Relaxed structures from a DFT study of Tc on Ga's site in GaN (P63mc)

They can include metastable forms and reference structures, such as a clean host or a free molecule. Learned potentials proposed many of the starting structures, and made any amorphous part.

A periodic cell (Ga149N150Tc, charge +2, net moment 2 μB), relaxed in r2SCAN:
300
Lattice="15.919 0 0 -7.9595 13.7863 0 0 0 15.5531" pbc="T T T"
Ga 6.377 1.84 0.001
Ga 9.539 1.84 0.001
Ga 3.246 1.866 0.023
Ga 12.67 1.866 0.023
Ga -1.649 4.637 0.023
Ga 1.646 4.637 0.023
Ga 4.793 4.606 0.002
Ga 7.958 4.598 0
Ga 11.124 4.606 0.002
Ga -3.193 7.361 0.001
Ga -0.001 7.364 0.005
Ga 3.19 7.361 0.001
Ga 6.368 7.352 0
Ga 9.548 7.352 0
Ga -4.773 10.099 0.001
Ga -1.591 10.111 0.001
Ga 1.588 10.111 0.001
Ga 4.771 10.099 0.001
Ga 7.958 10.089 0.002
Ga -6.361 12.798 0.023
Ga 6.359 12.798 0.023
Ga -3.176 12.862 0.005
Ga -0.001 12.865 0.001
Ga 3.173 12.862 0.005
N -0.001 1.838 1.885
N 3.185 1.841 1.956
N 6.366 1.839 1.951
N 9.55 1.839 1.951
N 12.731 1.841 1.956
N -1.597 4.597 1.956
N 1.594 4.597 1.956
N 4.774 4.595 1.952
N 7.958 4.596 1.951
N 11.142 4.595 1.952
N -3.186 7.353 1.951
N -0.001 7.352 1.954
N 3.183 7.353 1.951
N 6.366 7.353 1.951
N 9.55 7.353 1.951
N -4.778 10.11 1.951
N -1.594 10.11 1.952
N 1.591 10.11 1.952
N 4.775 10.11 1.951
N 7.958 10.111 1.952
N -6.37 12.864 1.956
N -3.186 12.868 1.954
N -0.001 12.868 1.952
N 3.183 12.868 1.954
N 6.367 12.864 1.956
Ga 1.637 0.892 2.611
Ga 4.791 0.913 2.603
Ga 7.958 0.917 2.595
Ga 11.125 0.913 2.603
Ga 14.279 0.892 2.611
Ga -0.001 3.73 2.611
Ga 3.194 3.683 2.61
Ga 6.37 3.678 2.596
Ga 9.546 3.678 2.596
Ga 12.722 3.683 2.61
Ga 4.777 6.437 2.596
Ga 7.958 6.434 2.594
Ga 11.139 6.437 2.596
Ga -1.597 6.451 2.603
Ga 1.594 6.451 2.603
Ga -3.183 9.192 2.595
Ga -0.001 9.196 2.596
Ga 3.181 9.192 2.595
Ga 6.365 9.187 2.596
Ga 9.551 9.187 2.596
Ga -4.763 11.937 2.603
Ga -1.589 11.946 2.596
Ga 1.586 11.946 2.596
Ga 4.761 11.937 2.603
Ga 7.958 11.934 2.61
N 1.585 0.922 4.539
N 4.773 0.919 4.548
N 7.958 0.919 4.545
N 11.144 0.919 4.548
N 14.331 0.922 4.539
N -0.001 3.67 4.539
N 6.366 3.676 4.545
N 9.55 3.676 4.545
N -1.593 6.432 4.548
N 1.59 6.432 4.548
N 4.774 6.434 4.545
N 7.958 6.434 4.544
N 11.142 6.434 4.545
N -3.185 9.191 4.545
N -0.001 9.191 4.545
N 3.182 9.191 4.545
N 6.366 9.192 4.545
N 9.55 9.192 4.545
N -4.778 11.95 4.548
N -1.594 11.948 4.545
N 1.591 11.948 4.545
N 4.775 11.95 4.548
N 3.182 3.676 4.551
N 12.734 3.676 4.551
N 7.958 11.949 4.551
Ga -0.001 1.838 5.197
Ga 3.189 1.841 5.193
Ga 6.369 1.84 5.188
Ga 9.547 1.84 5.188
Ga 12.728 1.841 5.193
Ga -1.599 4.6 5.193
Ga 1.596 4.6 5.193
Ga 4.78 4.599 5.189
Ga 7.958 4.597 5.186
Ga 11.136 4.599 5.189
Ga -3.188 7.355 5.188
Ga -0.001 7.357 5.19
Ga 3.185 7.355 5.188
Ga 6.367 7.352 5.186
Ga 9.549 7.352 5.186
Ga -4.777 10.107 5.188
Ga -1.593 10.11 5.187
Ga 1.59 10.11 5.187
Ga 4.774 10.107 5.188
Ga 7.958 10.103 5.189
Ga -6.368 12.861 5.193
Ga -3.182 12.865 5.19
Ga -0.001 12.867 5.187
Ga 3.179 12.865 5.19
Ga 6.365 12.861 5.193
N -0.001 1.838 7.143
N 3.181 1.837 7.141
N 6.366 1.839 7.139
N 9.55 1.839 7.139
N 12.736 1.838 7.141
N -1.592 4.595 7.141
N 1.589 4.594 7.141
N 4.774 4.595 7.139
N 7.958 4.596 7.137
N 11.142 4.596 7.139
N -3.185 7.353 7.139
N -0.001 7.353 7.14
N 3.182 7.353 7.139
N 6.366 7.353 7.137
N 9.55 7.353 7.137
N -4.777 10.11 7.139
N -1.593 10.11 7.138
N 1.591 10.11 7.138
N 4.775 10.11 7.139
N 7.958 10.11 7.139
N -6.369 12.869 7.141
N -3.185 12.867 7.14
N -0.001 12.868 7.138
N 3.182 12.867 7.14
N 6.366 12.869 7.141
Ga 1.593 0.918 7.78
Ga 4.778 0.918 7.776
Ga 7.958 0.918 7.776
Ga 11.138 0.918 7.776
Ga 14.323 0.918 7.78
Ga -0.001 3.679 7.78
Ga 3.186 3.678 7.776
Ga 6.368 3.677 7.777
Ga 9.548 3.677 7.777
Ga 12.731 3.678 7.776
Ga -1.594 6.438 7.776
Ga 1.591 6.438 7.776
Ga 4.776 6.435 7.777
Ga 7.958 6.434 7.776
Ga 11.141 6.435 7.777
Ga -3.184 9.192 7.776
Ga -0.001 9.193 7.776
Ga 3.181 9.192 7.776
Ga 6.366 9.189 7.777
Ga 9.551 9.189 7.777
Ga -4.774 11.946 7.776
Ga -1.591 11.947 7.776
Ga 1.589 11.947 7.776
Ga 4.771 11.946 7.776
Ga 7.958 11.945 7.776
N 1.592 0.919 9.741
N 4.775 0.919 9.731
N 7.958 0.919 9.73
N 11.141 0.919 9.731
N 14.325 0.919 9.741
N -0.001 3.678 9.741
N 3.184 3.677 9.733
N 6.367 3.676 9.73
N 9.55 3.676 9.73
N 12.733 3.677 9.733
N -1.594 6.435 9.731
N 1.591 6.435 9.731
N 4.774 6.434 9.73
N 7.958 6.434 9.729
N 11.142 6.434 9.73
N -3.185 9.191 9.73
N -0.001 9.191 9.729
N 3.182 9.191 9.73
N 6.366 9.191 9.73
N 9.55 9.191 9.73
N -4.776 11.947 9.731
N -1.593 11.948 9.729
N 1.59 11.948 9.729
N 4.773 11.947 9.731
N 7.958 11.947 9.732
Ga -0.001 1.838 10.35
Ga 3.192 1.841 10.358
Ga 6.37 1.84 10.365
Ga 9.546 1.84 10.365
Ga 12.724 1.841 10.358
Ga -1.601 4.603 10.358
Ga 1.598 4.602 10.358
Ga 4.78 4.599 10.365
Ga 7.958 4.597 10.366
Ga 11.136 4.599 10.365
Ga -3.188 7.355 10.365
Ga -0.001 7.357 10.364
Ga 3.185 7.355 10.365
Ga 6.368 7.352 10.366
Ga 9.549 7.352 10.366
Ga -4.776 10.106 10.365
Ga -1.593 10.11 10.365
Ga 1.59 10.11 10.365
Ga 4.774 10.106 10.365
Ga 7.958 10.104 10.365
Ga -6.367 12.858 10.358
Ga -3.182 12.865 10.364
Ga -0.001 12.867 10.365
Ga 3.179 12.865 10.364
Ga 6.364 12.858 10.358
N -0.001 1.838 12.341
N 3.187 1.841 12.327
N 6.367 1.839 12.321
N 9.549 1.839 12.321
N 12.729 1.841 12.327
N -1.598 4.598 12.327
N 1.595 4.598 12.327
N 4.775 4.596 12.322
N 7.958 4.596 12.321
N 11.141 4.596 12.322
N -3.186 7.353 12.321
N -0.001 7.353 12.321
N 3.183 7.353 12.321
N 6.367 7.353 12.321
N 9.55 7.353 12.321
N -4.778 10.109 12.321
N -1.593 10.11 12.321
N 1.59 10.11 12.321
N 4.775 10.109 12.321
N 7.958 10.109 12.322
N -6.369 12.862 12.327
N -3.185 12.867 12.321
N -0.001 12.867 12.321
N 3.182 12.867 12.321
N 6.366 12.862 12.327
Ga 1.609 0.909 12.89
Ga 14.308 0.909 12.89
Ga -0.001 3.698 12.89
Ga 4.786 0.914 12.952
Ga 7.958 0.917 12.955
Ga 11.13 0.914 12.952
Ga 3.193 3.683 12.954
Ga 6.37 3.677 12.956
Ga 9.546 3.677 12.957
Ga 12.723 3.683 12.954
Ga -1.595 6.447 12.952
Ga 1.592 6.447 12.952
Ga 4.777 6.437 12.956
Ga 7.958 6.434 12.958
Ga 11.139 6.437 12.957
Ga -3.183 9.192 12.955
Ga -0.001 9.195 12.957
Ga 3.181 9.192 12.955
Ga 6.365 9.187 12.956
Ga 9.551 9.187 12.956
Ga -4.767 11.94 12.952
Ga -1.59 11.946 12.957
Ga 1.587 11.946 12.957
Ga 4.764 11.94 12.952
Ga 7.958 11.936 12.954
N 1.578 0.926 14.925
N 4.773 0.915 14.911
N 7.958 0.916 14.91
N 11.143 0.915 14.911
N 14.338 0.926 14.925
N -0.001 3.662 14.924
N 3.184 3.677 14.914
N 6.367 3.674 14.912
N 9.55 3.674 14.912
N 12.732 3.677 14.914
N -1.589 6.435 14.911
N 1.586 6.435 14.911
N 4.773 6.435 14.912
N 7.958 6.434 14.912
N 11.144 6.435 14.912
N -3.182 9.193 14.91
N -0.001 9.191 14.912
N 3.18 9.193 14.91
N 6.364 9.192 14.912
N 9.552 9.192 14.912
N -1.593 11.948 14.912
N 1.591 11.948 14.912
N 7.958 11.947 14.914
N -4.774 11.951 14.911
N 4.771 11.951 14.911
Tc -0.001 1.838 15.503

A periodic cell (Ga149N150Tc, charge +1, net moment 1 μB), relaxed in r2SCAN:
300
Lattice="15.919 0 0 -7.9595 13.7863 0 0 0 15.5531" pbc="T T T"
Ga -0.001 1.837 0.002
Ga 3.181 1.84 0.003
Ga 6.367 1.841 0.003
Ga 9.552 1.84 0.002
Ga 12.736 1.838 0.002
Ga -1.593 4.588 0.006
Ga 1.592 4.589 0.009
Ga 4.777 4.595 0.003
Ga 7.959 4.595 0.001
Ga 11.142 4.594 0.002
Ga -3.19 7.349 0.011
Ga 3.189 7.35 0.013
Ga 6.369 7.352 0.003
Ga 9.549 7.352 0.003
Ga -4.788 10.115 0.01
Ga -1.611 10.121 0.004
Ga 4.781 10.113 0.009
Ga 7.957 10.111 0.004
Ga -6.372 12.87 0.003
Ga -3.194 12.876 0.01
Ga 0 12.875 0.011
Ga 3.19 12.872 0.006
Ga 6.368 12.869 0.002
N -0.001 7.357 1.948
N -1.589 10.108 1.947
N 1.588 10.108 1.948
N -0.001 1.839 1.953
N 3.183 1.839 1.954
N 6.367 1.838 1.954
N 9.551 1.838 1.953
N 12.735 1.839 1.953
N -1.592 4.597 1.955
N 1.591 4.596 1.957
N 4.776 4.595 1.954
N 7.959 4.596 1.953
N 11.143 4.596 1.953
N -3.184 7.353 1.957
N 3.184 7.353 1.96
N 6.368 7.353 1.954
N 9.551 7.353 1.954
N -4.776 10.111 1.958
N 4.775 10.11 1.957
N 7.959 10.11 1.954
N -6.369 12.868 1.954
N -3.185 12.867 1.958
N 0 12.867 1.957
N 3.183 12.867 1.955
N 6.367 12.868 1.953
Ga 1.591 0.92 2.594
Ga 4.775 0.922 2.595
Ga 7.959 0.922 2.595
Ga 11.143 0.921 2.594
Ga 14.327 0.919 2.593
Ga -0.001 3.675 2.595
Ga 3.185 3.676 2.595
Ga 6.368 3.677 2.593
Ga 9.551 3.677 2.593
Ga 12.734 3.676 2.594
Ga -1.592 6.433 2.596
Ga 1.592 6.433 2.595
Ga 4.778 6.432 2.595
Ga 7.959 6.433 2.593
Ga 11.14 6.432 2.595
Ga -3.186 9.191 2.596
Ga 0 9.191 2.597
Ga 3.184 9.191 2.595
Ga 6.368 9.19 2.595
Ga 9.549 9.19 2.595
Ga 1.592 11.949 2.596
Ga 4.777 11.95 2.595
Ga 7.958 11.949 2.594
Ga -4.779 11.95 2.597
Ga -1.593 11.95 2.596
N 1.591 0.92 4.546
N 4.776 0.92 4.547
N 7.959 0.919 4.546
N 11.143 0.919 4.545
N 14.327 0.919 4.545
N -0.001 3.676 4.546
N 3.184 3.677 4.546
N 6.368 3.676 4.546
N 9.551 3.677 4.545
N 12.735 3.677 4.545
N -1.591 6.435 4.548
N 1.59 6.435 4.548
N 4.776 6.433 4.547
N 7.959 6.434 4.546
N 11.143 6.434 4.546
N -3.183 9.192 4.548
N -0.001 9.191 4.549
N 3.182 9.192 4.548
N 6.367 9.191 4.546
N 9.551 9.191 4.547
N -4.777 11.949 4.548
N -1.593 11.946 4.548
N 1.591 11.946 4.548
N 4.776 11.949 4.546
N 7.959 11.948 4.546
Ga -0.001 1.837 5.184
Ga 3.183 1.838 5.184
Ga 6.367 1.84 5.185
Ga 9.551 1.839 5.184
Ga 12.735 1.838 5.183
Ga -1.592 4.593 5.183
Ga 1.592 4.594 5.182
Ga 4.776 4.595 5.185
Ga 7.959 4.596 5.184
Ga 11.142 4.595 5.184
Ga -3.186 7.352 5.182
Ga 0 7.353 5.188
Ga 3.185 7.352 5.181
Ga 6.368 7.352 5.185
Ga 9.55 7.352 5.185
Ga -4.778 10.111 5.184
Ga -1.593 10.11 5.189
Ga 1.592 10.11 5.188
Ga 4.777 10.111 5.182
Ga 7.959 10.111 5.184
Ga -6.37 12.868 5.185
Ga -3.186 12.869 5.184
Ga 0 12.869 5.182
Ga 3.185 12.869 5.183
Ga 6.368 12.868 5.184
N -0.001 1.838 7.137
N 3.183 1.838 7.137
N 6.367 1.839 7.138
N 9.551 1.838 7.138
N 12.735 1.838 7.137
N -1.592 4.594 7.137
N 1.592 4.594 7.136
N 4.776 4.595 7.138
N 7.96 4.595 7.137
N 11.143 4.595 7.138
N -3.186 7.353 7.137
N 0 7.355 7.148
N 3.186 7.352 7.136
N 6.368 7.353 7.138
N 9.551 7.353 7.138
N -4.778 10.111 7.138
N -1.592 10.11 7.15
N 1.59 10.109 7.148
N 4.777 10.111 7.136
N 7.959 10.111 7.137
N -6.369 12.868 7.138
N -3.186 12.868 7.138
N -0.001 12.869 7.137
N 3.185 12.868 7.137
N 6.367 12.868 7.137
Ga 1.591 0.92 7.775
Ga 4.775 0.922 7.774
Ga 7.959 0.923 7.774
Ga 11.144 0.921 7.773
Ga 14.327 0.919 7.775
Ga 0 3.675 7.773
Ga 3.185 3.675 7.774
Ga 6.368 3.677 7.775
Ga 9.551 3.677 7.775
Ga 12.734 3.675 7.773
Ga -1.598 6.429 7.768
Ga 1.599 6.429 7.768
Ga 4.779 6.432 7.775
Ga 7.959 6.433 7.775
Ga 11.14 6.432 7.774
Ga -3.192 9.189 7.769
Ga 0 9.191 7.778
Ga 3.192 9.187 7.768
Ga 6.369 9.19 7.774
Ga 9.548 9.19 7.774
Ga -4.779 11.95 7.774
Ga 4.777 11.949 7.773
Ga 7.959 11.949 7.775
Ga -1.594 11.956 7.769
Ga 1.593 11.955 7.768
N 1.591 0.92 9.729
N 4.775 0.922 9.729
N 7.959 0.92 9.73
N 11.143 0.921 9.728
N 14.327 0.919 9.729
N 0.001 3.677 9.729
N 3.186 3.676 9.728
N 6.369 3.676 9.729
N 9.551 3.676 9.729
N 12.734 3.675 9.728
N -1.599 6.429 9.726
N 1.601 6.428 9.725
N 4.778 6.433 9.73
N 7.96 6.433 9.729
N 11.143 6.434 9.73
N -3.193 9.189 9.731
N 3.193 9.186 9.725
N 6.369 9.189 9.728
N 9.549 9.19 9.729
N -4.777 11.949 9.73
N 4.776 11.947 9.729
N 7.959 11.948 9.729
N -1.595 11.957 9.731
N 1.592 11.957 9.726
N -0.002 9.192 9.769
Ga 0.002 7.322 10.328
Ga -1.618 10.125 10.322
Ga 1.619 10.124 10.328
Ga -0.001 1.837 10.367
Ga 3.182 1.839 10.366
Ga 6.367 1.841 10.367
Ga 9.552 1.84 10.366
Ga 12.736 1.838 10.365
Ga -1.594 4.587 10.362
Ga 1.596 4.587 10.364
Ga 4.778 4.594 10.367
Ga 7.96 4.595 10.367
Ga 11.142 4.594 10.366
Ga -3.189 7.349 10.365
Ga 3.191 7.349 10.368
Ga 6.37 7.352 10.367
Ga 9.549 7.352 10.367
Ga -4.788 10.114 10.364
Ga 4.785 10.111 10.364
Ga 7.958 10.111 10.366
Ga -6.372 12.869 10.367
Ga -3.193 12.876 10.364
Ga 0.001 12.874 10.365
Ga 3.19 12.873 10.362
Ga 6.369 12.869 10.367
N -0.001 1.839 12.321
N 3.18 1.839 12.32
N 6.367 1.837 12.322
N 9.553 1.838 12.32
N 12.736 1.838 12.32
N -1.59 4.593 12.318
N 1.594 4.589 12.32
N 4.777 4.593 12.322
N 7.961 4.595 12.321
N 11.145 4.594 12.32
N 0.018 7.324 12.309
N -3.181 7.352 12.323
N 3.188 7.35 12.325
N 6.37 7.353 12.322
N 9.552 7.354 12.322
N -4.79 10.115 12.321
N -1.648 10.142 12.33
N 1.626 10.109 12.309
N 4.782 10.111 12.32
N 7.957 10.113 12.32
N -6.371 12.869 12.321
N -3.196 12.877 12.321
N 0.002 12.865 12.323
N 3.187 12.867 12.318
N 6.367 12.868 12.321
Tc -0.04 9.215 12.842
Ga 1.589 0.92 12.962
Ga 4.77 0.932 12.964
Ga 7.962 0.93 12.963
Ga 11.146 0.925 12.962
Ga 14.328 0.919 12.961
Ga 0.001 3.671 12.964
Ga 3.189 3.672 12.963
Ga 6.37 3.677 12.962
Ga 9.551 3.677 12.961
Ga 12.732 3.671 12.962
Ga -1.616 6.407 12.975
Ga 1.628 6.403 12.983
Ga 4.787 6.427 12.964
Ga 7.96 6.431 12.962
Ga 11.135 6.426 12.963
Ga -3.247 9.172 12.983
Ga 3.228 9.175 12.983
Ga 6.374 9.189 12.963
Ga 9.537 9.189 12.964
Ga 4.781 11.95 12.964
Ga -4.786 11.954 12.966
Ga -1.608 12.012 12.983
Ga 1.603 11.982 12.975
Ga 7.957 11.95 12.962
N 1.591 0.92 14.914
N 4.774 0.922 14.915
N 7.959 0.919 14.914
N 11.143 0.919 14.913
N 14.326 0.92 14.913
N 0 3.678 14.915
N 3.183 3.678 14.915
N 6.368 3.677 14.914
N 9.551 3.676 14.913
N 12.735 3.677 14.913
N -1.596 6.432 14.914
N 1.593 6.434 14.923
N 4.775 6.434 14.915
N 7.959 6.433 14.914
N 11.143 6.434 14.914
N -3.193 9.19 14.921
N -0.004 9.193 14.868
N 3.184 9.19 14.923
N 6.366 9.191 14.915
N 9.549 9.191 14.915
N -4.778 11.949 14.916
N 4.775 11.948 14.915
N 7.958 11.948 14.914
N -1.596 11.956 14.921
N 1.591 11.953 14.914
Ga -0.006 7.343 15.551
Ga 1.598 10.12 15.551

A periodic cell (Ga149N150Tc), relaxed in r2SCAN:
300
Lattice="15.919 0 0 -7.9595 13.7863 0 0 0 15.5531" pbc="T T T"
Ga 3.215 1.838 0.012
Ga 6.374 1.839 0.002
Ga 9.542 1.839 0.002
Ga 12.701 1.838 0.012
Ga -1.609 4.624 0.012
Ga 1.607 4.624 0.012
Ga 4.777 4.597 0.002
Ga 7.958 4.597 0.001
Ga 11.14 4.597 0.002
Ga -3.19 7.359 0.002
Ga -0.001 7.357 0.001
Ga 3.187 7.359 0.002
Ga 6.367 7.352 0.001
Ga 9.549 7.352 0.001
Ga -4.774 10.103 0.002
Ga -1.593 10.11 0
Ga 1.59 10.11 0
Ga 4.771 10.103 0.002
Ga 7.958 10.107 0.002
Ga -6.353 12.839 0.012
Ga 6.35 12.839 0.012
Ga -3.181 12.865 0.001
Ga -0.001 12.867 0
Ga 3.179 12.865 0.001
N -0.001 1.838 1.955
N 3.188 1.839 1.959
N 6.368 1.838 1.955
N 9.549 1.839 1.955
N 12.728 1.839 1.959
N -1.597 4.601 1.959
N 1.594 4.6 1.96
N 4.775 4.596 1.955
N 7.958 4.596 1.954
N 11.141 4.596 1.955
N -3.186 7.354 1.955
N -0.001 7.354 1.954
N 3.183 7.354 1.955
N 6.367 7.353 1.954
N 9.55 7.353 1.954
N -4.777 10.109 1.955
N -1.593 10.11 1.954
N 1.591 10.11 1.954
N 4.774 10.109 1.955
N 7.958 10.11 1.955
N -6.367 12.862 1.959
N -3.185 12.867 1.954
N -0.001 12.868 1.954
N 3.182 12.867 1.954
N 6.364 12.862 1.959
Ga 1.584 0.923 2.584
Ga 4.776 0.918 2.597
Ga 7.958 0.919 2.594
Ga 11.14 0.918 2.597
Ga 14.332 0.923 2.584
Ga -0.001 3.669 2.584
Ga 3.183 3.677 2.598
Ga 6.366 3.677 2.593
Ga 9.55 3.677 2.593
Ga 12.734 3.677 2.598
Ga -1.593 6.436 2.597
Ga 1.591 6.436 2.597
Ga 4.775 6.434 2.593
Ga 7.958 6.434 2.593
Ga 11.142 6.434 2.593
Ga -3.185 9.191 2.594
Ga -0.001 9.192 2.593
Ga 3.182 9.191 2.594
Ga 6.366 9.191 2.593
Ga 9.55 9.191 2.593
Ga -4.775 11.947 2.597
Ga -1.593 11.948 2.593
Ga 1.59 11.948 2.593
Ga 4.772 11.947 2.597
Ga 7.958 11.948 2.598
N 1.592 0.918 4.546
N 4.776 0.919 4.549
N 7.958 0.919 4.547
N 11.141 0.919 4.549
N 14.324 0.918 4.547
N -0.001 3.678 4.547
N 3.183 3.677 4.55
N 6.367 3.677 4.546
N 9.55 3.677 4.546
N 12.734 3.677 4.55
N -1.593 6.435 4.549
N 1.591 6.435 4.549
N 4.775 6.434 4.546
N 7.958 6.434 4.546
N 11.142 6.434 4.546
N -3.185 9.191 4.547
N -0.001 9.192 4.546
N 3.182 9.191 4.547
N 6.366 9.191 4.546
N 9.55 9.191 4.546
N -4.776 11.947 4.549
N -1.593 11.948 4.546
N 1.59 11.948 4.546
N 4.773 11.947 4.549
N 7.958 11.948 4.55
Ga -0.001 1.838 5.181
Ga 3.181 1.837 5.185
Ga 6.367 1.839 5.185
Ga 9.55 1.839 5.185
Ga 12.735 1.837 5.185
Ga -1.591 4.595 5.185
Ga 1.589 4.595 5.185
Ga 4.775 4.596 5.185
Ga 7.958 4.596 5.185
Ga 11.141 4.596 5.185
Ga -3.186 7.353 5.185
Ga -0.001 7.354 5.186
Ga 3.183 7.353 5.185
Ga 6.366 7.353 5.185
Ga 9.55 7.353 5.185
Ga -4.777 10.109 5.185
Ga -1.593 10.11 5.185
Ga 1.59 10.11 5.185
Ga 4.775 10.109 5.185
Ga 7.958 10.11 5.185
Ga -6.368 12.869 5.185
Ga -3.184 12.867 5.186
Ga -0.001 12.867 5.185
Ga 3.181 12.867 5.186
Ga 6.366 12.869 5.185
N -0.001 1.838 7.139
N 3.182 1.838 7.14
N 6.367 1.839 7.138
N 9.55 1.839 7.138
N 12.734 1.838 7.14
N -1.592 4.596 7.14
N 1.59 4.596 7.14
N 4.776 4.596 7.137
N 7.958 4.596 7.138
N 11.141 4.596 7.137
N -3.186 7.353 7.138
N -0.001 7.354 7.138
N 3.183 7.353 7.138
N 6.366 7.353 7.138
N 9.55 7.353 7.138
N -4.777 10.109 7.138
N -1.593 10.11 7.138
N 1.59 10.11 7.138
N 4.775 10.109 7.138
N 7.958 10.109 7.137
N -6.369 12.868 7.14
N -3.184 12.867 7.138
N -0.001 12.867 7.138
N 3.181 12.867 7.138
N 6.366 12.868 7.14
Ga 1.589 0.92 7.78
Ga 4.775 0.919 7.775
Ga 7.958 0.919 7.776
Ga 11.141 0.919 7.775
Ga 14.328 0.92 7.78
Ga -0.001 3.674 7.78
Ga 3.184 3.677 7.774
Ga 6.367 3.677 7.777
Ga 9.55 3.677 7.777
Ga 12.733 3.677 7.773
Ga -1.593 6.435 7.775
Ga 1.591 6.435 7.775
Ga 4.775 6.434 7.777
Ga 7.958 6.434 7.777
Ga 11.141 6.434 7.777
Ga -3.185 9.191 7.776
Ga -0.001 9.192 7.777
Ga 3.182 9.191 7.776
Ga 6.366 9.191 7.777
Ga 9.55 9.191 7.777
Ga -4.776 11.948 7.775
Ga -1.593 11.948 7.777
Ga 1.59 11.948 7.777
Ga 4.773 11.948 7.775
Ga 7.958 11.947 7.773
N 1.588 0.921 9.738
N 4.777 0.918 9.727
N 7.958 0.919 9.729
N 11.14 0.918 9.727
N 14.328 0.921 9.738
N -0.001 3.674 9.738
N 3.185 3.678 9.725
N 6.367 3.677 9.73
N 9.55 3.677 9.73
N 12.731 3.678 9.725
N -1.593 6.436 9.727
N 1.591 6.436 9.727
N 4.775 6.434 9.73
N 7.958 6.434 9.73
N 11.141 6.434 9.73
N -3.185 9.191 9.729
N -0.001 9.192 9.73
N 3.182 9.191 9.729
N 6.366 9.19 9.73
N 9.55 9.19 9.73
N -4.775 11.947 9.727
N -1.593 11.948 9.73
N 1.59 11.948 9.73
N 4.772 11.947 9.727
N 7.958 11.945 9.725
Ga -0.001 1.838 10.386
Ga 3.188 1.841 10.362
Ga 6.367 1.839 10.367
Ga 9.549 1.839 10.367
Ga 12.729 1.841 10.362
Ga -1.598 4.599 10.362
Ga 1.596 4.599 10.362
Ga 4.775 4.596 10.369
Ga 7.958 4.596 10.369
Ga 11.141 4.596 10.369
Ga -3.186 7.354 10.367
Ga -0.001 7.354 10.368
Ga 3.183 7.354 10.367
Ga 6.366 7.353 10.369
Ga 9.55 7.353 10.369
Ga -4.777 10.109 10.367
Ga -1.593 10.11 10.369
Ga 1.591 10.11 10.369
Ga 4.774 10.109 10.367
Ga 7.958 10.109 10.369
Ga -6.369 12.861 10.362
Ga -3.185 12.867 10.368
Ga -0.001 12.867 10.369
Ga 3.182 12.867 10.368
Ga 6.366 12.861 10.362
N 3.195 1.844 12.312
N 6.369 1.84 12.32
N 9.547 1.84 12.32
N 12.722 1.844 12.312
N -1.604 4.603 12.312
N 1.601 4.603 12.312
N 4.776 4.596 12.323
N 7.958 4.596 12.322
N 11.14 4.596 12.323
N -3.188 7.355 12.32
N -0.001 7.353 12.322
N 3.185 7.355 12.32
N 6.367 7.353 12.322
N 9.55 7.353 12.322
N -4.777 10.107 12.32
N -1.593 10.11 12.322
N 1.591 10.11 12.322
N 4.774 10.107 12.32
N 7.958 10.108 12.323
N -6.368 12.854 12.312
N -3.185 12.867 12.322
N -0.001 12.867 12.322
N 3.182 12.867 12.322
N 6.365 12.854 12.312
N -0.001 1.838 12.368
Ga 1.619 0.903 12.943
Ga 14.297 0.903 12.943
Ga -0.001 3.71 12.943
Ga 4.781 0.92 12.959
Ga 7.958 0.919 12.96
Ga 11.136 0.92 12.959
Ga 3.184 3.677 12.962
Ga 6.367 3.677 12.961
Ga 9.549 3.677 12.961
Ga 12.733 3.677 12.962
Ga -1.597 6.439 12.959
Ga 1.594 6.439 12.959
Ga 4.775 6.434 12.961
Ga 7.958 6.434 12.961
Ga 11.141 6.434 12.961
Ga -3.185 9.191 12.96
Ga -0.001 9.192 12.961
Ga 3.182 9.191 12.96
Ga 6.366 9.19 12.961
Ga 9.55 9.19 12.961
Ga -4.774 11.943 12.959
Ga -1.593 11.948 12.961
Ga 1.59 11.948 12.961
Ga 4.772 11.943 12.959
Ga 7.958 11.947 12.962
N 1.67 0.873 14.889
N 4.792 0.916 14.912
N 7.958 0.918 14.913
N 11.124 0.916 14.912
N 14.246 0.873 14.89
N 3.182 3.676 14.917
N 6.367 3.677 14.915
N 9.549 3.677 14.915
N 12.734 3.676 14.917
N -0.001 3.769 14.89
N 4.775 6.435 14.915
N 7.958 6.434 14.914
N 11.141 6.435 14.915
N -1.6 6.451 14.912
N 1.597 6.451 14.912
N -3.184 9.192 14.913
N -0.001 9.194 14.914
N 3.181 9.192 14.913
N 6.366 9.19 14.915
N 9.55 9.19 14.915
N -4.766 11.934 14.912
N -1.591 11.947 14.914
N 1.588 11.947 14.914
N 4.763 11.934 14.912
N 7.958 11.948 14.917
Tc -0.001 1.838 15.413
